Relaxed crystal structures

Sr2YPbN (P4/mmm), relaxed in r2SCAN+rVV10:
{"group": "P4/mmm", "cell": {"a": 5.182, "c": 4.825}, "sites": [["Pb", "1a", 0, 0, 0], ["Y", "1c", 0.5, 0.5, 0], ["Sr", "2e", 0, 0.5, 0.5], ["N", "1d", 0.5, 0.5, 0.5]]}

Sr2MgPbO (P4/mmm), relaxed in r2SCAN+rVV10:
{"group": "P4/mmm", "cell": {"a": 5.116, "c": 4.581}, "sites": [["Pb", "1a", 0, 0, 0], ["Mg", "1c", 0.5, 0.5, 0], ["Sr", "2e", 0, 0.5, 0.5], ["O", "1d", 0.5, 0.5, 0.5]]}

BaSr2PbO (P4/mmm), relaxed in r2SCAN+rVV10:
{"group": "P4/mmm", "cell": {"a": 5.215, "c": 5.341}, "sites": [["Pb", "1a", 0, 0, 0], ["Ba", "1c", 0.5, 0.5, 0], ["Sr", "2e", 0, 0.5, 0.5], ["O", "1d", 0.5, 0.5, 0.5]]}

Ba2Sr4PbBiON (Pmmm), relaxed in r2SCAN+rVV10:
{"group": "Pmmm", "cell": {"a": 7.4, "b": 7.396, "c": 5.404}, "sites": [["Pb", "1a", 0, 0, 0], ["Bi", "1f", 0.5, 0.5, 0], ["Ba", "1b", 0.5, 0, 0], ["Ba", "1e", 0, 0.5, 0], ["O", "1d", 0.5, 0, 0.5], ["N", "1g", 0, 0.5, 0.5], ["Sr", "4z", 0.2414, 0.2502, 0.5]]}

Sr6Pb2NF (P4/mmm), relaxed in r2SCAN+rVV10:
{"group": "P4/mmm", "cell": {"a": 5.219, "c": 10.505}, "sites": [["N", "1c", 0.5, 0.5, 0], ["F", "1d", 0.5, 0.5, 0.5], ["Sr", "2f", 0, 0.5, 0], ["Sr", "2e", 0, 0.5, 0.5], ["Sr", "2h", 0.5, 0.5, 0.2327], ["Pb", "2g", 0, 0, 0.2634]]}

Sr3PbO (P63/mmc), relaxed in r2SCAN:
{"group": "P6_3/mmc", "cell": {"a": 7.328, "c": 6.113}, "sites": [["O", "2a", 0, 0, 0], ["Pb", "2d", "1/3", "2/3", 0.75], ["Sr", "6h", 0.1602, 0.3204, 0.25]]}

Sr3PbS (Cmcm), relaxed in r2SCAN:
{"group": "Cmcm", "cell": {"a": 4.419, "b": 14.517, "c": 11.088}, "sites": [["S", "4a", 0, 0, 0], ["Pb", "4c", 0, 0.2542, 0.25], ["Sr", "4c", 0, 0.9332, 0.25], ["Sr", "8f", 0, 0.6363, 0.4405]]}

Ba2Sr4PbSnO2 (Cmmm), relaxed in r2SCAN+rVV10:
{"group": "Cmmm", "cell": {"a": 10.403, "b": 10.677, "c": 5.203}, "sites": [["Pb", "2a", 0, 0, 0], ["Sn", "2b", 0.5, 0, 0], ["O", "4f", 0.25, 0.25, 0.5], ["Sr", "4e", 0.25, 0.25, 0], ["Ba", "4h", 0.2495, 0, 0.5], ["Sr", "4j", 0, 0.252, 0.5]]}

Ba2Sr4Pb2NF (Cmmm), relaxed in r2SCAN+rVV10:
{"group": "Cmmm", "cell": {"a": 10.593, "b": 10.813, "c": 5.3}, "sites": [["N", "2a", 0, 0, 0], ["F", "2b", 0.5, 0, 0], ["Pb", "4f", 0.25, 0.25, 0.5], ["Sr", "2d", 0, 0, 0.5], ["Sr", "2c", 0.5, 0, 0.5], ["Sr", "4g", 0.2366, 0, 0], ["Ba", "4i", 0, 0.2391, 0]]}

Sr4Ca2PbSnO2 (Cmmm), relaxed in r2SCAN+rVV10:
{"group": "Cmmm", "cell": {"a": 10.192, "b": 9.809, "c": 5.096}, "sites": [["Pb", "2a", 0, 0, 0], ["Sn", "2b", 0.5, 0, 0], ["O", "4f", 0.25, 0.25, 0.5], ["Sr", "4e", 0.25, 0.25, 0], ["Ca", "4h", 0.2516, 0, 0.5], ["Sr", "4j", 0, 0.2498, 0.5]]}

Sr2CaPbO (P4/mmm), relaxed in r2SCAN:
{"group": "P4/mmm", "cell": {"a": 5.131, "c": 4.938}, "sites": [["Pb", "1a", 0, 0, 0], ["Ca", "1c", 0.5, 0.5, 0], ["Sr", "2e", 0, 0.5, 0.5], ["O", "1d", 0.5, 0.5, 0.5]]}

Sr4Ca2PbSnO2 (P4/mmm), relaxed in r2SCAN:
{"group": "P4/mmm", "cell": {"a": 7.239, "c": 4.928}, "sites": [["Pb", "1a", 0, 0, 0], ["Sn", "1c", 0.5, 0.5, 0], ["Ca", "2f", 0, 0.5, 0], ["O", "2e", 0, 0.5, 0.5], ["Sr", "4k", 0.2507, 0.2507, 0.5]]}

Sr4Ca2Pb2NF (I4/mmm), relaxed in r2SCAN:
{"group": "I4/mmm", "cell": {"a": 7.344, "c": 10.112}, "sites": [["N", "2a", 0, 0, 0], ["F", "2b", 0, 0, 0.5], ["Pb", "4d", 0, 0.5, 0.25], ["Ca", "4e", 0, 0, 0.2332], ["Sr", "8h", 0.2444, 0.2444, 0]]}

Sr2CaPbO (P4/mmm), relaxed in r2SCAN+rVV10:
{"group": "P4/mmm", "cell": {"a": 5.104, "c": 4.915}, "sites": [["Pb", "1a", 0, 0, 0], ["Ca", "1c", 0.5, 0.5, 0], ["Sr", "2e", 0, 0.5, 0.5], ["O", "1d", 0.5, 0.5, 0.5]]}
